Relaxed surfaces of Co4Mn2B3 (Pmma)

Miller indices refer to the conventional cell with roughly a = 9.8 Å, b = 2.9 Å, c = 5.7 Å. A slab's termination, or an adsorbate's site, needn't be the most stable one. Unless it was free, the lattice is the bulk crystal's, which may come from another functional.

A (311) slab (36 B, 48 Co and 24 Mn atoms, net moment 139.7 μB), relaxed in r2SCAN:
108
Lattice="6.4539 0 0 -2.6132 12.5738 0 0 0 25.6672" pbc="T T F"
B 2.256 5.178 7.226
Co 3.62 6.638 7.215
B 4.914 0.769 7.448
Mn -0.014 2.331 7.472
Mn -1.173 8.622 7.553
B 0.979 9.399 7.583
Co 2.371 3.233 7.706
Co 0.331 4.798 7.662
Mn 1.224 7.13 7.846
Co 1.957 11.295 7.779
Co -0.421 10.912 7.931
Co -2.351 12.439 7.869
Mn 2.794 0.77 8.005
B 4.289 2.365 7.988
B -0.88 6.478 8.028
Co 4.388 4.577 8.111
B 4.054 10.479 8.229
Co 2.804 8.931 8.319
B 1.044 3.603 9.15
Co 2.309 5.185 9.242
B -0.324 7.672 9.399
B 0.898 11.773 9.409
Mn 5.115 0.767 9.582
Mn 4.003 7.001 9.569
Co 1.093 1.606 9.658
Co 5.553 3.191 9.665
Co 0.744 9.599 9.656
Mn -0.109 5.545 9.933
Co -1.649 9.33 9.875
Co 2.85 10.905 9.924
Co 3.174 2.974 9.971
Mn -1.198 11.764 10.057
B 2.97 0.79 10.238
B 4.236 4.869 10.162
Co 1.555 7.348 10.366
B 2.842 8.922 10.361
B -0.208 2.007 11.223
Co 1.077 3.588 11.205
B 4.832 6.084 11.444
B -0.356 10.198 11.409
Co -0.509 7.998 11.577
Mn 1.181 11.762 11.578
Co 6.223 0.019 11.742
Co 4.257 1.626 11.712
Mn 2.722 5.406 11.652
Co 3.542 7.731 11.908
Co 1.561 9.319 11.944
Mn 5.087 3.943 11.994
Co 1.831 1.355 12.055
Mn 3.995 10.162 12.079
B 2.96 3.266 12.169
B -0.94 11.752 12.263
Co 0.282 5.765 12.393
B 1.591 7.33 12.41
B 4.916 0.434 13.257
Co -0.23 1.999 13.274
B -1.62 8.586 13.404
B 3.547 4.498 13.498
Co 4.676 6.409 13.612
Mn -0.101 10.177 13.589
Mn 1.42 3.821 13.673
Co 2.332 11.019 13.723
Co 2.964 0.033 13.759
Co 0.283 7.745 13.925
Mn 3.785 2.358 14.015
Co 2.25 6.139 13.955
Mn 2.713 8.576 14.09
Co -2.052 12.34 14.09
B 1.675 1.681 14.223
B 4.249 10.14 14.258
B 0.261 5.758 14.444
Co 5.429 4.176 14.463
Co 4.952 0.417 15.301
B 1.051 11.416 15.306
B 3.536 6.974 15.43
B 2.27 2.896 15.505
Mn -1.362 8.574 15.61
Mn 0.162 2.219 15.734
Co 3.333 4.79 15.697
Co 1.044 9.433 15.744
Co -0.912 11.008 15.793
Co 0.954 4.573 16.002
Co -1.041 6.158 16.009
Co 3.15 10.739 16.012
Mn 2.504 0.764 16.098
Mn 1.392 6.997 16.085
B 0.377 0.092 16.269
B 2.996 8.565 16.258
Co 4.198 2.58 16.425
B 5.463 4.161 16.517
Co 1.09 11.407 17.349
B -0.161 9.859 17.438
B 0.933 1.286 17.64
Co 2.119 3.187 17.556
B 2.218 5.399 17.679
Mn 3.712 6.994 17.662
Co 4.314 9.426 17.736
Mn 5.282 0.635 17.821
Co -0.209 7.899 17.798
Co 1.936 9.043 17.888
Co -0.278 2.967 18.005
Co 4.136 4.531 17.961
B 2.914 10.939 18.084
Mn -1.387 11.717 18.114
Mn 0.067 5.433 18.195
B 1.592 6.995 18.219
B 4.251 2.587 18.441
Co 2.887 1.127 18.453

A (201) slab (18 B, 24 Co and 12 Mn atoms, net moment 70.6 μB), relaxed in r2SCAN:
54
Lattice="2.8745 0 0 0 15.2332 0 0 0 24.4477" pbc="T T F"
Co 1.437 1.034 7.172
Mn 0 11.417 7.214
Co 1.437 6.743 7.301
Co 0 14.149 7.34
B 1.437 4.751 7.789
Co 1.437 9.359 7.763
Mn 0 3.147 7.905
B 0 7.885 8.133
B 1.437 12.854 8.076
B 0 0.807 8.593
B 1.437 11.196 8.893
Mn 0 5.725 8.973
Co 1.437 14.681 9.186
B 1.437 4.065 9.421
Co 1.437 1.951 9.581
Co 1.437 7.754 9.675
Co 0 9.759 9.709
Mn 0 12.693 9.71
Co 0 3.415 10.908
Mn 0 0.477 11
Co 1.437 5.478 11.009
Co 1.437 11.203 11.065
B 1.437 9.103 11.342
Co 1.437 13.726 11.561
Mn 0 7.477 11.694
B 1.437 1.971 11.777
B 0 12.34 12.026
B 0 5.195 12.422
B 1.437 0.331 12.671
Mn 0 10.059 12.754
Co 1.437 3.81 12.886
B 1.437 8.433 13.106
Mn 0 1.825 13.448
Co 1.437 6.333 13.383
Co 1.437 12.058 13.438
Co 0 14.121 13.54
Mn 0 4.842 14.738
Co 0 7.776 14.739
Co 1.437 9.781 14.773
Co 1.437 0.351 14.867
B 1.437 13.471 15.027
Co 1.437 2.855 15.262
Mn 0 11.811 15.474
B 1.437 6.34 15.555
B 0 1.495 15.855
B 0 9.651 16.314
B 1.437 4.682 16.372
Mn 0 14.388 16.543
Co 1.437 8.177 16.685
B 1.437 12.784 16.659
Co 0 3.386 17.108
Co 1.437 10.793 17.147
Mn 0 6.118 17.233
Co 1.437 1.268 17.275

A (100) slab (12 B, 16 Co and 8 Mn atoms, net moment 46.8 μB), relaxed in r2SCAN:
36
Lattice="2.8745 0 0 0 5.7785 0 0 0 33.1973" pbc="T T F"
Mn 0 4.67 7.142
B 1.437 0.445 7.799
Co 1.437 2.453 7.848
B 0 3.151 9.083
Co 0 0.886 9.237
Co 1.437 4.66 9.153
Co 1.437 2.478 10.412
B 1.437 0.313 10.788
Mn 0 4.446 11.166
Mn 0 1.325 12.1
B 1.437 5.442 12.527
Co 1.437 3.32 12.864
Co 1.437 1.105 14.118
B 0 2.583 14.119
Co 0 4.913 14.118
Co 1.437 3.32 15.376
B 1.437 5.45 15.718
Mn 0 1.322 16.134
Mn 0 4.457 17.064
B 1.437 0.329 17.479
Co 1.437 2.459 17.821
Co 0 0.865 19.079
B 0 3.196 19.078
Co 1.437 4.674 19.079
Co 1.437 2.459 20.333
B 1.437 0.336 20.67
Mn 0 4.453 21.097
Mn 0 1.333 22.032
B 1.437 5.466 22.409
Co 1.437 3.3 22.785
Co 1.437 1.118 24.044
Co 0 4.892 23.96
B 0 2.628 24.114
Co 1.437 3.325 25.349
B 1.437 5.334 25.399
Mn 0 1.108 26.055

A (001) slab (12 B, 16 Co and 8 Mn atoms, net moment 47.1 μB), relaxed in r2SCAN with the first 14 atoms held:
36
Lattice="2.8745 0 0 0 9.9242 0 0 0 24.7026" pbc="T T F"
B 1.437 0.882 10.133
B 1.437 4.08 10.133
B 1.437 5.844 10.789
B 1.437 9.042 10.789
Co 0 7.443 11.325
Co 1.437 2.481 11.568
Mn 0 0.466 11.784
Mn 0 4.497 11.784
Co 1.437 6.186 12.918
Co 1.437 8.7 12.918
B 0 2.481 13.044
B 0 7.443 13.656
Co 1.437 1.224 13.782
Co 1.437 3.738 13.782
Co 1.437 6.055 7.272
Co 1.437 8.832 7.272
B 0 2.481 7.557
B 0 7.443 7.816
Co 1.437 1.202 7.974
Co 1.437 3.76 7.974
Mn 0 5.443 9.179
Mn 0 9.443 9.179
Co 1.437 7.443 9.357
Co 0 2.481 9.622
Mn 0 5.429 14.918
Mn 0 9.457 14.918
Co 1.437 7.443 15.102
Co 0 2.481 15.421
B 1.437 0.855 15.938
B 1.437 4.107 15.938
B 1.437 5.879 16.543
B 1.437 9.007 16.543
Co 0 7.443 17.007
Co 1.437 2.481 17.329
Mn 0 0.393 17.562
Mn 0 4.569 17.562

A (211) slab (30 B, 40 Co and 20 Mn atoms, net moment 116.8 μB), relaxed in r2SCAN with the first 33 atoms held:
90
Lattice="6.4539 0 0 2.5605 11.1796 0 0 0 25.5753" pbc="T T F"
Mn 6.358 3.362 10.769
Co 2.333 4.218 10.766
Co 4.4 5.6 10.832
B 4.827 1.777 10.897
B 4.24 3.478 11.45
Co 7.228 10.835 11.515
Co 0.28 1.037 11.581
Mn 2.709 1.893 11.578
B 6.107 8.933 11.709
Co 2.333 6.449 11.923
Co 4.823 10.647 11.878
Mn 3.989 8.309 12.007
B 7.487 4.893 12.195
B 2.861 10.357 12.437
Mn 6.358 6.94 12.625
Co 8.014 8.8 12.709
Co 5.524 4.603 12.753
B 4.24 6.317 12.922
Mn 5.078 2.177 13.053
Co 1.053 3.033 13.05
Co 3.12 4.415 13.116
B 3.547 0.592 13.182
B 2.96 2.293 13.735
Co 5.947 9.65 13.8
Mn 1.428 0.708 13.863
Co 8.014 11.031 13.866
B 4.827 7.748 13.994
Co 7.507 5.265 14.207
Co 3.543 9.462 14.163
Mn 2.709 7.125 14.292
B 6.206 3.708 14.479
B 8.034 9.172 14.721
Mn 5.078 5.755 14.909
Co 5.105 1.848 7.299
B 6.12 0.091 7.426
Co 4.895 8.744 7.445
Mn 6.603 10.778 7.446
B 3.534 7.29 7.709
B 3.098 1.529 7.948
Mn 2.505 9.274 8.035
Co 1.552 0.015 8.103
Co 8.045 6.991 8.219
B 6.838 8.72 8.293
Mn 1.24 4.53 8.455
Co 3.626 5.461 8.536
B 6.109 2.995 8.655
Co 5.647 6.864 8.688
B 5.515 4.671 9.034
Co 1.561 2.204 9.177
Mn 4.011 3.057 9.238
Co 5.915 0.877 9.333
B 7.396 10.133 9.431
Co 3.495 0.616 9.683
Co 3.573 7.647 9.702
Mn 5.268 9.488 9.705
B 2.3 6.078 9.891
B 1.529 0.37 10.119
Mn 7.62 8.133 10.326
Co 2.837 9.981 10.428
Co 6.802 5.773 10.461
B 5.501 7.5 10.662
Co 6.745 7.613 15.017
Co 4.253 3.418 15.068
B 2.943 5.12 15.221
Mn 3.812 0.992 15.345
Co 6.211 1.859 15.313
Co 1.86 3.198 15.35
B 4.816 10.602 15.462
B 1.714 1.11 15.985
Co 4.678 8.472 16.001
Mn 2.68 10.714 16.099
Co 6.708 9.846 16.174
B 3.523 6.519 16.285
Co 2.281 8.304 16.429
Co 6.265 4.097 16.509
Mn 1.434 5.913 16.692
B 5.004 2.593 16.904
B 6.872 7.919 17.098
Co 5.484 6.472 17.161
Co 3.031 2.235 17.268
Mn 3.8 4.559 17.251
B 1.637 3.775 17.353
Co 0.646 1.88 17.495
Co 4.962 0.718 17.613
Mn 4.996 11.017 17.626
B 3.506 9.473 17.928
Co 3.498 7.342 18.134
B 2.875 11.103 18.198
Co 5.425 8.679 18.261
Mn 7.81 9.514 18.42
